Relaxed structures: bilayer Mg3Si4O10(OH)2

The layers stand free in vacuum.

One layer alone (2 H, 3 Mg, 12 O and 4 Si atoms), relaxed in r2SCAN+rVV10:
21
Lattice="5.2804 0.0009 0 -2.6469 4.5757 0 0 0 30.24" pbc="T T F"
O 4.154 0.578 16.459
O 1.513 0.715 16.457
O 2.949 2.935 16.458
Si 2.873 1.41 17.008
Si -2.413 4.459 17.008
H 0.231 2.938 17.707
O 2.872 1.41 18.63
O -2.413 4.459 18.63
O 0.23 2.934 18.667
Mg 1.113 1.409 19.722
Mg -1.531 2.935 19.722
Mg 1.108 4.461 19.722
O -0.648 1.41 20.777
O 1.99 2.936 20.814
O -0.653 4.461 20.814
H -0.65 1.406 21.738
Si 1.989 2.936 22.436
Si -0.652 4.461 22.436
O 1.912 1.411 22.986
O -1.932 3.629 22.987
O 0.708 3.768 22.985
